Relaxed structures from a DFT study of these cases:
- MoCl5 adsorbed on a full inhibitor layer of bis(dimethylamino)dimethylsilane (bound by SiMe2(NMe2)2 → SiC6H17N2* + ½ H2; 1.2 per nm²) on bare Pt(111)
- the reaction MoCl5 → MoCl4* + Cl* at a full inhibitor layer of bis(dimethylamino)dimethylsilane (bound by SiMe2(NMe2)2 → SiC6H17N2* + ½ H2; 1.2 per nm²) on bare Pt(111)
- MoCl5 adsorbed on a full inhibitor layer of bis(dimethylamino)dimethylsilane (bound by SiMe2(NMe2)2 → SiC6H17N2* + ½ H2; 1.2 per nm²), less one molecule per cell, on bare Pt(111)
- the reaction MoCl5 → MoCl4* + Cl* at a full inhibitor layer of bis(dimethylamino)dimethylsilane (bound by SiMe2(NMe2)2 → SiC6H17N2* + ½ H2; 1.2 per nm²), less one molecule per cell, on bare Pt(111)

They can include metastable forms and reference structures, such as a clean host or a free molecule. Learned potentials proposed many of the starting structures, and made any amorphous part.

A slab (C12Cl5H34MoN4Pt100Si2, net moment 0.6 μB), relaxed in r2SCAN+rVV10 with the first 50 atoms held:
158
Lattice="13.878 0 0 -6.939 12.0187 0 0 0 25" pbc="T T F"
Pt 0 1.602 6
Pt 2.776 1.602 6
Pt 5.551 1.602 6
Pt 8.327 1.602 6
Pt 11.102 1.602 6
Pt -1.388 4.006 6
Pt 1.388 4.006 6
Pt 4.163 4.006 6
Pt 6.939 4.006 6
Pt 9.715 4.006 6
Pt -2.776 6.41 6
Pt 0 6.41 6
Pt 2.776 6.41 6
Pt 5.551 6.41 6
Pt 8.327 6.41 6
Pt -4.163 8.814 6
Pt -1.388 8.814 6
Pt 1.388 8.814 6
Pt 4.163 8.814 6
Pt 6.939 8.814 6
Pt -5.551 11.217 6
Pt -2.776 11.217 6
Pt 0 11.217 6
Pt 2.776 11.217 6
Pt 5.551 11.217 6
Pt 1.388 0.801 8.266
Pt 4.163 0.801 8.266
Pt 6.939 0.801 8.266
Pt 9.715 0.801 8.266
Pt 12.49 0.801 8.266
Pt 0 3.205 8.266
Pt 2.776 3.205 8.266
Pt 5.551 3.205 8.266
Pt 8.327 3.205 8.266
Pt 11.102 3.205 8.266
Pt -1.388 5.609 8.266
Pt 1.388 5.609 8.266
Pt 4.163 5.609 8.266
Pt 6.939 5.609 8.266
Pt 9.715 5.609 8.266
Pt -2.776 8.012 8.266
Pt 0 8.012 8.266
Pt 2.776 8.012 8.266
Pt 5.551 8.012 8.266
Pt 8.327 8.012 8.266
Pt -4.163 10.416 8.266
Pt -1.388 10.416 8.266
Pt 1.388 10.416 8.266
Pt 4.163 10.416 8.266
Pt 6.939 10.416 8.266
Pt 0.005 0.011 10.457
Pt 2.801 0.043 10.496
Pt -1.385 2.405 10.457
Pt 6.979 2.369 10.521
Pt 9.705 2.383 10.493
Pt -2.752 4.83 10.487
Pt 0.049 4.799 10.521
Pt 5.514 4.774 10.505
Pt 8.307 4.822 10.501
Pt -1.401 7.22 10.542
Pt 1.393 7.224 10.476
Pt 4.158 7.201 10.467
Pt 6.953 7.201 10.55
Pt -5.53 9.599 10.489
Pt -2.788 9.606 10.502
Pt 2.768 9.634 10.527
Pt 5.59 9.586 10.509
Pt -1.335 12.006 10.527
Pt 4.143 11.989 10.512
Pt 1.422 2.42 10.593
Pt 4.166 2.4 10.579
Pt 2.777 4.777 10.593
Pt 9.714 7.171 10.579
Pt -0.032 9.618 10.571
Pt 1.411 12 10.649
Pt -0.015 1.598 12.748
Pt 11.165 1.602 12.731
Pt -1.384 3.991 12.729
Pt 6.927 3.974 12.728
Pt 9.736 3.971 12.692
Pt 0.01 6.427 12.75
Pt 5.518 6.389 12.743
Pt 4.182 8.771 12.745
Pt -5.542 11.237 12.7
Pt -2.766 11.245 12.724
Pt 5.593 11.231 12.728
Pt 5.567 1.595 12.761
Pt 2.781 6.43 12.761
Pt -4.174 8.849 12.785
Pt 1.403 8.783 12.772
Pt 6.922 8.85 12.848
Pt -2.776 6.387 12.915
Pt 8.298 6.367 12.912
Pt -1.371 8.868 12.873
Pt 2.758 1.598 12.954
Pt 8.401 1.593 12.953
Pt 1.359 4.033 12.974
Pt 4.186 4.012 12.976
Pt 0.042 11.232 12.987
Pt 2.867 11.172 12.968
C 4.222 4.033 15.036
Mo -4.259 7.644 15.012
C 0.123 11.194 15.044
H 10.671 2.22 15.121
H 0.605 0.925 15.16
N 2.668 1.466 15.162
N 8.602 1.712 15.161
N 1.261 4.097 15.173
Cl -2.148 8.986 15.188
H 3.774 9.087 15.245
Cl 7.501 9.077 15.172
N 3.064 11.071 15.166
H 11.539 0.522 15.275
H 4.766 1.33 15.347
H -0.223 2.579 15.293
H 7.319 3.371 15.279
Cl 7.931 5.927 15.338
H 2.266 5.976 15.31
H 0.498 6.063 15.277
H 2.013 9.215 15.307
H -3.016 11.796 15.263
H 6.514 1.806 15.449
H 5.137 3.554 15.388
H 9.571 3.571 15.368
H -0.822 4.225 15.409
H 4.273 5.074 15.373
Cl -2.66 5.873 15.373
H 0.112 10.149 15.362
H 5.152 10.87 15.355
H -5.21 11.617 15.407
H -0.791 11.635 15.446
C 9.754 2.526 15.623
C 1.532 0.644 15.654
C 3.884 0.789 15.679
C 7.397 2.376 15.719
Si 2.732 3.195 15.702
C -0.015 3.559 15.709
C 1.351 5.5 15.669
C 2.941 9.668 15.655
C 4.369 11.56 15.679
Si 1.618 12.009 15.706
H 1.439 0.736 16.743
H 9.862 2.445 16.712
H 2.996 9.648 16.75
H 3.851 0.72 16.773
H 7.479 2.473 16.808
H 0.023 3.518 16.804
H 1.311 5.513 16.764
H 4.353 11.587 16.776
Cl -4.289 8.071 17.334
C 8.584 0.009 17.579
C 2.73 3.175 17.576
H 3.645 2.703 17.941
H 7.673 0.476 17.96
H 9.434 0.536 18.016
H 1.885 2.653 18.029
H 2.734 4.197 17.96
H 1.653 11.006 17.963

A slab (C12Cl5H34MoN4Pt100Si2, net moment 0.2 μB), relaxed in r2SCAN+rVV10 with the first 50 atoms held:
158
Lattice="13.878 0 0 -6.939 12.0187 0 0 0 25" pbc="T T F"
Pt 0 1.602 6
Pt 2.776 1.602 6
Pt 5.551 1.602 6
Pt 8.327 1.602 6
Pt 11.102 1.602 6
Pt -1.388 4.006 6
Pt 1.388 4.006 6
Pt 4.163 4.006 6
Pt 6.939 4.006 6
Pt 9.715 4.006 6
Pt -2.776 6.41 6
Pt 0 6.41 6
Pt 2.776 6.41 6
Pt 5.551 6.41 6
Pt 8.327 6.41 6
Pt -4.163 8.814 6
Pt -1.388 8.814 6
Pt 1.388 8.814 6
Pt 4.163 8.814 6
Pt 6.939 8.814 6
Pt -5.551 11.217 6
Pt -2.776 11.217 6
Pt 0 11.217 6
Pt 2.776 11.217 6
Pt 5.551 11.217 6
Pt 1.388 0.801 8.266
Pt 4.163 0.801 8.266
Pt 6.939 0.801 8.266
Pt 9.715 0.801 8.266
Pt 12.49 0.801 8.266
Pt 0 3.205 8.266
Pt 2.776 3.205 8.266
Pt 5.551 3.205 8.266
Pt 8.327 3.205 8.266
Pt 11.102 3.205 8.266
Pt -1.388 5.609 8.266
Pt 1.388 5.609 8.266
Pt 4.163 5.609 8.266
Pt 6.939 5.609 8.266
Pt 9.715 5.609 8.266
Pt -2.776 8.012 8.266
Pt 0 8.012 8.266
Pt 2.776 8.012 8.266
Pt 5.551 8.012 8.266
Pt 8.327 8.012 8.266
Pt -4.163 10.416 8.266
Pt -1.388 10.416 8.266
Pt 1.388 10.416 8.266
Pt 4.163 10.416 8.266
Pt 6.939 10.416 8.266
Pt 0.008 0.002 10.46
Pt 2.792 0.031 10.507
Pt 6.97 2.395 10.525
Pt 9.695 2.4 10.514
Pt 12.484 2.4 10.456
Pt -2.767 4.827 10.483
Pt 0.045 4.786 10.522
Pt 8.315 4.835 10.497
Pt -1.381 7.213 10.487
Pt 1.398 7.223 10.467
Pt 4.167 7.195 10.485
Pt 6.945 7.188 10.529
Pt -5.524 9.575 10.525
Pt -2.803 9.6 10.515
Pt 2.784 9.645 10.511
Pt 5.601 9.59 10.501
Pt 0.002 9.655 10.512
Pt -1.345 12.015 10.517
Pt 4.15 11.996 10.523
Pt 1.421 2.412 10.594
Pt 4.169 2.401 10.57
Pt 2.775 4.768 10.595
Pt 5.513 4.805 10.556
Pt -4.138 7.203 10.623
Pt 8.349 0.007 10.659
Pt -0.042 1.58 12.737
Pt 11.138 1.607 12.738
Pt -1.412 3.979 12.721
Pt 9.717 4.037 12.728
Pt 0.023 6.432 12.728
Pt 2.76 6.422 12.748
Pt -1.341 8.825 12.736
Pt 1.398 8.798 12.748
Pt 4.167 8.81 12.718
Pt -5.556 11.212 12.718
Pt -2.75 11.222 12.727
Pt 5.589 11.199 12.741
Pt 5.564 1.598 12.757
Pt 6.96 4.004 12.757
Pt 5.513 6.377 12.841
Pt -2.741 6.403 12.868
Pt 8.309 6.388 12.894
Pt 6.913 8.817 12.858
Pt 2.732 1.561 12.951
Pt 8.383 1.611 12.96
Pt 1.332 4.015 12.977
Pt 4.163 3.972 12.971
Pt -4.148 8.83 12.955
Pt -0.001 11.21 12.976
Pt 2.825 11.2 12.964
C 4.166 3.939 15.028
Mo 7.856 8.039 15.003
C 0.008 11.188 15.037
H 0.532 0.896 15.146
N 2.604 1.408 15.147
H 10.61 2.2 15.136
Cl -2.145 6.266 15.118
N 8.531 1.725 15.159
N 1.23 4.06 15.167
Cl 5.622 6.929 15.198
H 3.679 9.097 15.247
N 2.964 11.082 15.151
H -3.073 11.748 15.242
H 11.439 0.531 15.285
H -0.288 2.576 15.274
H 7.309 3.436 15.293
H 2.29 5.91 15.311
H 0.521 6.044 15.308
H 1.912 9.223 15.272
H 4.698 1.285 15.376
H 6.441 1.893 15.388
H 5.084 3.473 15.386
H 9.532 3.569 15.384
H 4.205 4.969 15.384
Cl -3.909 9.112 15.383
H -0.05 10.148 15.375
H 5.049 10.875 15.352
H -5.298 11.567 15.366
H -0.894 11.677 15.407
H -0.852 4.241 15.451
C 1.459 0.592 15.626
C 9.696 2.517 15.635
C 2.836 9.676 15.635
C 3.813 0.73 15.676
C 7.338 2.421 15.702
Si 2.676 3.126 15.699
C -0.055 3.543 15.709
C 1.366 5.459 15.674
C 4.266 11.565 15.676
Si 1.514 12.01 15.694
Cl 8.54 6.164 16.193
Cl 6.989 9.524 16.597
H 1.373 0.663 16.717
H 9.796 2.427 16.723
H 2.874 9.654 16.73
H 3.757 0.642 16.767
H 7.391 2.484 16.795
H 0.007 3.467 16.802
H 1.344 5.459 16.769
H 4.25 11.575 16.773
C 8.473 0.01 17.567
C 2.678 3.095 17.572
H 7.565 0.485 17.945
H 3.606 2.642 17.928
H 9.326 0.528 18.007
H 1.848 2.548 18.022
H 2.661 4.113 17.966
H 1.532 11.006 17.951

A slab (C6Cl5H17MoN2Pt100Si, net moment 0.9 μB), relaxed in r2SCAN+rVV10 with the first 50 atoms held:
132
Lattice="13.878 0 0 -6.939 12.0187 0 0 0 25" pbc="T T F"
Pt 0 1.602 6
Pt 2.776 1.602 6
Pt 5.551 1.602 6
Pt 8.327 1.602 6
Pt 11.102 1.602 6
Pt -1.388 4.006 6
Pt 1.388 4.006 6
Pt 4.163 4.006 6
Pt 6.939 4.006 6
Pt 9.715 4.006 6
Pt -2.776 6.41 6
Pt 0 6.41 6
Pt 2.776 6.41 6
Pt 5.551 6.41 6
Pt 8.327 6.41 6
Pt -4.163 8.814 6
Pt -1.388 8.814 6
Pt 1.388 8.814 6
Pt 4.163 8.814 6
Pt 6.939 8.814 6
Pt -5.551 11.217 6
Pt -2.776 11.217 6
Pt 0 11.217 6
Pt 2.776 11.217 6
Pt 5.551 11.217 6
Pt 1.388 0.801 8.266
Pt 4.163 0.801 8.266
Pt 6.939 0.801 8.266
Pt 9.715 0.801 8.266
Pt 12.49 0.801 8.266
Pt 0 3.205 8.266
Pt 2.776 3.205 8.266
Pt 5.551 3.205 8.266
Pt 8.327 3.205 8.266
Pt 11.102 3.205 8.266
Pt -1.388 5.609 8.266
Pt 1.388 5.609 8.266
Pt 4.163 5.609 8.266
Pt 6.939 5.609 8.266
Pt 9.715 5.609 8.266
Pt -2.776 8.012 8.266
Pt 0 8.012 8.266
Pt 2.776 8.012 8.266
Pt 5.551 8.012 8.266
Pt 8.327 8.012 8.266
Pt -4.163 10.416 8.266
Pt -1.388 10.416 8.266
Pt 1.388 10.416 8.266
Pt 4.163 10.416 8.266
Pt 6.939 10.416 8.266
Pt 0.005 0.044 10.527
Pt -1.386 2.413 10.499
Pt 4.179 2.38 10.487
Pt 6.963 2.373 10.544
Pt 9.689 2.373 10.514
Pt -2.748 4.79 10.502
Pt 2.774 4.777 10.519
Pt 5.552 4.801 10.48
Pt 8.325 4.809 10.484
Pt -4.117 7.181 10.544
Pt 1.377 7.209 10.503
Pt 4.169 7.205 10.467
Pt 6.956 7.213 10.496
Pt -5.545 9.61 10.497
Pt -2.78 9.607 10.492
Pt 0 9.642 10.517
Pt 2.788 9.632 10.52
Pt 5.579 9.611 10.488
Pt -4.161 12.014 10.49
Pt -1.358 12 10.535
Pt 4.151 11.992 10.535
Pt 1.384 2.417 10.569
Pt 0.043 4.819 10.589
Pt -1.37 7.189 10.557
Pt 1.403 12.009 10.655
Pt 11.101 1.586 12.724
Pt 9.68 3.994 12.719
Pt 2.86 6.429 12.731
Pt 1.406 8.812 12.714
Pt 2.801 1.554 12.779
Pt 5.515 1.588 12.779
Pt -1.414 3.977 12.785
Pt 4.226 3.989 12.764
Pt 6.934 4.016 12.761
Pt 5.578 6.399 12.78
Pt 8.289 6.405 12.793
Pt -4.18 8.81 12.795
Pt -1.418 8.823 12.751
Pt 4.214 8.78 12.751
Pt 6.958 8.791 12.808
Pt 5.584 11.15 12.764
Pt -5.538 11.177 12.788
Pt -2.803 11.198 12.781
Pt -0.021 1.53 12.869
Pt 1.459 3.998 12.926
Pt -2.85 6.397 12.879
Pt 0.028 6.423 12.912
Pt 8.3 1.59 12.969
Pt -0.053 11.185 12.967
Pt 2.799 11.192 12.968
Mo -0.344 4.591 14.988
C -0.126 11.119 15.026
N 8.299 1.683 15.147
N 2.845 11.075 15.144
Cl -0.441 2.046 15.169
H 10.362 2.236 15.237
Cl -2.642 5.715 15.164
H 3.584 9.098 15.233
H 1.819 9.201 15.236
H 6.166 1.755 15.315
H 6.976 3.326 15.259
Cl 2.003 4.087 15.285
Cl 0.318 6.903 15.292
H -0.177 10.074 15.348
H 11.263 0.573 15.358
H 9.218 3.564 15.38
H 4.936 10.942 15.361
H -1.054 11.591 15.363
C 2.729 9.664 15.615
C 7.042 2.309 15.656
C 9.408 2.528 15.668
C 4.121 11.586 15.705
Si 1.359 11.966 15.696
H 7.065 2.355 16.749
H 2.743 9.631 16.709
H 9.452 2.469 16.761
H 4.088 11.564 16.799
Cl -0.697 4.388 17.294
C 1.399 11.988 17.564
H 7.432 0.441 17.948
H 1.401 10.966 17.948
H 9.194 0.489 17.995

A slab (C6Cl5H17MoN2Pt100Si, net moment 0.7 μB), relaxed in r2SCAN+rVV10 with the first 50 atoms held:
132
Lattice="13.878 0 0 -6.939 12.0187 0 0 0 25" pbc="T T F"
Pt 0 1.602 6
Pt 2.776 1.602 6
Pt 5.551 1.602 6
Pt 8.327 1.602 6
Pt 11.102 1.602 6
Pt -1.388 4.006 6
Pt 1.388 4.006 6
Pt 4.163 4.006 6
Pt 6.939 4.006 6
Pt 9.715 4.006 6
Pt -2.776 6.41 6
Pt 0 6.41 6
Pt 2.776 6.41 6
Pt 5.551 6.41 6
Pt 8.327 6.41 6
Pt -4.163 8.814 6
Pt -1.388 8.814 6
Pt 1.388 8.814 6
Pt 4.163 8.814 6
Pt 6.939 8.814 6
Pt -5.551 11.217 6
Pt -2.776 11.217 6
Pt 0 11.217 6
Pt 2.776 11.217 6
Pt 5.551 11.217 6
Pt 1.388 0.801 8.266
Pt 4.163 0.801 8.266
Pt 6.939 0.801 8.266
Pt 9.715 0.801 8.266
Pt 12.49 0.801 8.266
Pt 0 3.205 8.266
Pt 2.776 3.205 8.266
Pt 5.551 3.205 8.266
Pt 8.327 3.205 8.266
Pt 11.102 3.205 8.266
Pt -1.388 5.609 8.266
Pt 1.388 5.609 8.266
Pt 4.163 5.609 8.266
Pt 6.939 5.609 8.266
Pt 9.715 5.609 8.266
Pt -2.776 8.012 8.266
Pt 0 8.012 8.266
Pt 2.776 8.012 8.266
Pt 5.551 8.012 8.266
Pt 8.327 8.012 8.266
Pt -4.163 10.416 8.266
Pt -1.388 10.416 8.266
Pt 1.388 10.416 8.266
Pt 4.163 10.416 8.266
Pt 6.939 10.416 8.266
Pt 0.007 0.016 10.492
Pt 2.808 0.008 10.54
Pt 11.07 -0.001 10.514
Pt -1.364 2.396 10.501
Pt 4.161 2.386 10.517
Pt 6.952 2.391 10.53
Pt 9.68 2.395 10.525
Pt -2.764 4.786 10.485
Pt 0.018 4.795 10.501
Pt 2.781 4.798 10.497
Pt 5.56 4.809 10.484
Pt 8.326 4.82 10.493
Pt -4.149 7.197 10.491
Pt -1.367 7.196 10.485
Pt 1.4 7.215 10.487
Pt 4.171 7.204 10.491
Pt -5.533 9.624 10.498
Pt -2.753 9.608 10.491
Pt 0.025 9.648 10.529
Pt 2.781 9.647 10.536
Pt 5.569 9.605 10.506
Pt 8.327 0.015 10.648
Pt 1.412 2.383 10.586
Pt 6.955 7.25 10.566
Pt -1.377 11.992 10.583
Pt 11.101 1.65 12.736
Pt -4.118 8.731 12.725
Pt -1.332 8.74 12.745
Pt -5.569 11.211 12.737
Pt 5.523 11.225 12.7
Pt 5.576 1.636 12.759
Pt -0.036 1.652 12.849
Pt -1.378 4.044 12.787
Pt 4.192 4.038 12.77
Pt 9.737 4.043 12.761
Pt 1.412 4.056 12.794
Pt 6.948 4.051 12.767
Pt -2.741 6.386 12.783
Pt 0.03 6.39 12.792
Pt 2.805 6.403 12.786
Pt 5.57 6.408 12.792
Pt 8.355 6.39 12.804
Pt 1.402 8.753 12.761
Pt 4.186 8.773 12.753
Pt -2.715 11.156 12.843
Pt 2.814 1.618 12.936
Pt 6.983 8.823 12.904
Pt 8.344 1.633 12.969
Pt 0.014 11.184 12.977
Pt 2.792 11.187 12.967
C -0.069 11.19 15.033
N 8.343 1.737 15.149
Cl -3.227 10.437 15.139
N 2.869 11.106 15.142
Cl -0.108 1.419 15.226
H 3.611 9.133 15.247
Cl 7.272 9.6 15.175
Mo -5.207 11.824 15.151
H 11.281 0.603 15.281
H 6.206 1.805 15.305
H 10.404 2.282 15.275
H 7.015 3.377 15.256
H 1.843 9.232 15.284
H 4.964 10.977 15.347
H -0.981 11.702 15.346
Cl 3.154 1.726 15.356
H 9.264 3.619 15.371
H -0.161 10.158 15.383
C 2.762 9.702 15.637
Si 8.349 0.002 15.706
C 7.079 2.359 15.65
C 9.443 2.586 15.681
C 4.151 11.63 15.67
H 7.092 2.401 16.744
H 2.802 9.69 16.731
H 9.458 2.539 16.775
H 4.135 11.648 16.766
Cl -5.455 11.521 17.456
C 8.395 0.031 17.573
H 7.493 0.511 17.957
H 9.257 0.545 18.001
H 1.451 11.029 17.96

A slab (C6Cl5H17MoN2Pt100Si, net moment 1 μB), relaxed in r2SCAN+rVV10 with the first 50 atoms held:
132
Lattice="13.878 0 0 -6.939 12.0187 0 0 0 25" pbc="T T F"
Pt 0 1.602 6
Pt 2.776 1.602 6
Pt 5.551 1.602 6
Pt 8.327 1.602 6
Pt 11.102 1.602 6
Pt -1.388 4.006 6
Pt 1.388 4.006 6
Pt 4.163 4.006 6
Pt 6.939 4.006 6
Pt 9.715 4.006 6
Pt -2.776 6.41 6
Pt 0 6.41 6
Pt 2.776 6.41 6
Pt 5.551 6.41 6
Pt 8.327 6.41 6
Pt -4.163 8.814 6
Pt -1.388 8.814 6
Pt 1.388 8.814 6
Pt 4.163 8.814 6
Pt 6.939 8.814 6
Pt -5.551 11.217 6
Pt -2.776 11.217 6
Pt 0 11.217 6
Pt 2.776 11.217 6
Pt 5.551 11.217 6
Pt 1.388 0.801 8.266
Pt 4.163 0.801 8.266
Pt 6.939 0.801 8.266
Pt 9.715 0.801 8.266
Pt 12.49 0.801 8.266
Pt 0 3.205 8.266
Pt 2.776 3.205 8.266
Pt 5.551 3.205 8.266
Pt 8.327 3.205 8.266
Pt 11.102 3.205 8.266
Pt -1.388 5.609 8.266
Pt 1.388 5.609 8.266
Pt 4.163 5.609 8.266
Pt 6.939 5.609 8.266
Pt 9.715 5.609 8.266
Pt -2.776 8.012 8.266
Pt 0 8.012 8.266
Pt 2.776 8.012 8.266
Pt 5.551 8.012 8.266
Pt 8.327 8.012 8.266
Pt -4.163 10.416 8.266
Pt -1.388 10.416 8.266
Pt 1.388 10.416 8.266
Pt 4.163 10.416 8.266
Pt 6.939 10.416 8.266
Pt 0 0.025 10.518
Pt 2.783 0.008 10.492
Pt -1.382 2.395 10.503
Pt 1.374 2.41 10.549
Pt 4.157 2.402 10.525
Pt 6.96 2.384 10.541
Pt 9.69 2.387 10.523
Pt -2.76 4.793 10.475
Pt 2.767 4.781 10.537
Pt 5.527 4.787 10.5
Pt 8.321 4.817 10.484
Pt -4.165 7.212 10.491
Pt -1.367 7.202 10.508
Pt 1.388 7.214 10.487
Pt 4.159 7.201 10.481
Pt 6.94 7.211 10.491
Pt -5.542 9.625 10.489
Pt -0.002 9.642 10.533
Pt 2.777 9.641 10.523
Pt 5.564 9.61 10.486
Pt -1.368 12.008 10.526
Pt 4.137 11.999 10.54
Pt 8.333 0.002 10.647
Pt 0.032 4.825 10.586
Pt -2.747 9.593 10.55
Pt 11.088 1.605 12.748
Pt -2.841 6.388 12.738
Pt 2.79 6.418 12.747
Pt 1.421 8.802 12.701
Pt 2.749 1.579 12.841
Pt 5.513 1.594 12.753
Pt -1.45 3.981 12.783
Pt 4.206 4.033 12.85
Pt 6.955 4.042 12.751
Pt 9.699 4.03 12.75
Pt -0.012 6.3 12.836
Pt 5.579 6.433 12.765
Pt 8.308 6.419 12.797
Pt -4.223 8.801 12.797
Pt -1.486 8.808 12.816
Pt 4.197 8.784 12.758
Pt 6.938 8.802 12.795
Pt -5.559 11.179 12.78
Pt -2.837 11.234 12.782
Pt 5.559 11.164 12.757
Pt -0.053 1.546 12.861
Pt 1.375 3.97 12.932
Pt -0.06 11.198 12.943
Pt 8.307 1.624 12.962
Pt 2.782 11.206 12.973
Cl -0.554 7.628 14.778
C -0.157 11.207 15.003
N 8.303 1.738 15.137
N 2.817 11.112 15.146
Mo 2.003 3.041 15.162
H 7.004 3.401 15.228
Cl 4.105 4.28 15.242
H 3.516 9.119 15.238
H 11.272 0.579 15.31
Cl -0.06 1.708 15.256
H 6.164 1.846 15.299
H 10.374 2.249 15.256
H 1.751 9.257 15.289
H -1.073 11.719 15.316
H 9.256 3.603 15.368
H -0.243 10.175 15.354
H 4.903 10.935 15.388
C 7.051 2.386 15.633
C 2.682 9.706 15.634
Si 8.274 0.004 15.686
C 9.42 2.564 15.669
C 4.102 11.612 15.699
Cl 3.172 1.171 15.902
H 7.066 2.441 16.726
Cl 1.106 4.479 16.694
H 2.725 9.689 16.728
H 9.439 2.51 16.763
H 4.06 11.634 16.793
C 8.292 0.022 17.553
H 7.387 0.509 17.923
H 1.33 11.018 17.935
H 9.15 0.526 18
